Relaxed structures: InAs/In0.5Al0.25Ga0.25As0.5625Sb0.4375 on InAs(001)

Each layer is strained to the substrate's lattice, and an alloy is one quasirandom cell.

Bulk In0.5Al0.25Ga0.25As0.5625Sb0.4375, strained in its (001) plane (4 Al, 9 As, 4 Ga, 8 In and 7 Sb atoms), relaxed in r2SCAN+rVV10:
32
Lattice="8.6069 0 0 0 8.6069 0 0 0 12.0849" pbc="T T T"
Al 0.038 4.459 0.681
Ga 4.257 4.347 0.802
Al 0.042 8.454 0.899
In 4.261 8.57 0.995
Sb 6.478 4.428 2.209
Sb 2.115 4.325 2.324
As 6.592 8.464 2.328
As 2.004 8.564 2.418
Al 2.011 2.047 3.753
In 6.606 2.092 3.763
Ga 2.123 6.527 3.822
Ga 6.492 6.502 3.835
As 4.292 6.516 5.099
Sb 4.204 2.104 5.216
As 0.024 6.395 5.2
As 0.137 2.217 5.324
Al 0.128 4.353 6.624
In 4.171 4.453 6.719
In 0.039 8.563 6.742
In 4.272 8.467 6.854
Sb 6.573 4.339 8.141
As 2.001 4.456 8.254
As 6.492 8.56 8.252
As 2.113 8.477 8.364
In 2.1 2.179 9.683
In 6.492 2.08 9.756
Ga 2.019 6.457 9.785
In 6.591 6.515 9.873
Sb 4.189 6.415 11.302
Sb 4.281 2.2 11.41
As 0.13 6.515 11.405
Sb 0.015 2.1 11.525

A superlattice of the two layers (7 Al, 38 As, 7 Ga, 34 In and 10 Sb atoms), relaxed in r2SCAN:
96
Lattice="8.6069 0 0 0 8.6069 0 0 0 36.3891" pbc="T T T"
In 0.017 4.333 0.662
In 4.301 4.401 0.679
In 0.017 8.576 0.704
In 4.303 8.519 0.763
As 2.154 4.335 2.225
As 6.466 4.319 2.2
As 6.478 8.589 2.247
As 2.144 8.575 2.269
In 2.158 2.161 3.745
In 6.457 2.161 3.743
In 2.142 6.444 3.81
In 6.478 6.443 3.779
As 0.003 2.159 5.284
As 4.308 2.157 5.285
As 4.317 6.449 5.305
As 8.604 6.448 5.336
In 0.001 0.013 6.836
In 4.309 0.004 6.825
In 0.002 4.29 6.848
In 4.309 4.298 6.835
As 2.159 0.003 8.365
As 6.454 0.004 8.369
As 2.159 4.3 8.372
As 6.455 4.3 8.375
In 2.157 2.151 9.905
In 6.454 2.152 9.906
In 2.157 6.456 9.902
In 6.454 6.455 9.904
As 0.001 2.15 11.432
As 4.306 2.158 11.441
As 0.002 6.457 11.434
As 4.305 6.45 11.448
In 4.306 0.007 12.966
In 8.605 0.002 12.968
In 0 4.301 12.962
In 4.304 4.298 12.991
As 2.154 0.017 14.493
As 6.453 0.008 14.504
As 2.136 4.289 14.512
As 6.47 4.296 14.516
In 2.148 6.467 16.002
In 6.459 6.462 16.028
In 2.127 2.141 16.064
In 6.477 2.144 16.058
As 4.29 6.399 17.543
As 4.305 2.208 17.572
As 0.013 6.499 17.572
As 8.601 2.108 17.656
Al 0.013 4.341 18.818
Ga 4.278 4.315 18.885
Al 8.605 8.56 19.014
In 4.296 8.596 19.067
Sb 6.466 4.386 20.349
Sb 2.127 4.308 20.414
As 6.583 8.509 20.468
As 2.014 8.592 20.482
Al 2.023 2.047 21.869
In 6.585 2.095 21.946
Ga 2.12 6.537 21.897
Ga 6.492 6.504 21.931
As 4.285 6.52 23.209
As 0.028 6.401 23.309
Sb 4.184 2.104 23.38
As 0.151 2.216 23.455
Al 0.132 4.359 24.751
In 4.165 4.465 24.86
In 0.041 8.559 24.88
In 4.267 8.456 24.999
Sb 6.578 4.342 26.281
As 1.994 4.459 26.397
As 6.492 8.556 26.404
As 2.109 8.473 26.518
In 2.094 2.182 27.841
In 6.494 2.083 27.914
Ga 2.013 6.451 27.942
In 6.591 6.509 28.034
Sb 4.181 6.403 29.463
Sb 4.277 2.213 29.573
As 0.131 6.512 29.574
Sb 0.015 2.102 29.702
Al 0.038 4.465 30.952
Ga 4.25 4.351 31.078
Al 0.052 8.446 31.167
In 4.245 8.568 31.228
Sb 6.479 4.447 32.484
Sb 2.105 4.326 32.618
As 6.574 8.448 32.552
As 2.018 8.554 32.706
Al 2.009 2.042 34.05
In 6.602 2.069 33.974
Ga 2.134 6.521 34.146
Ga 6.472 6.53 34.119
Sb 4.239 2.116 35.471
As 4.311 6.503 35.456
As 8.6 6.474 35.488
As 0.088 2.129 35.568
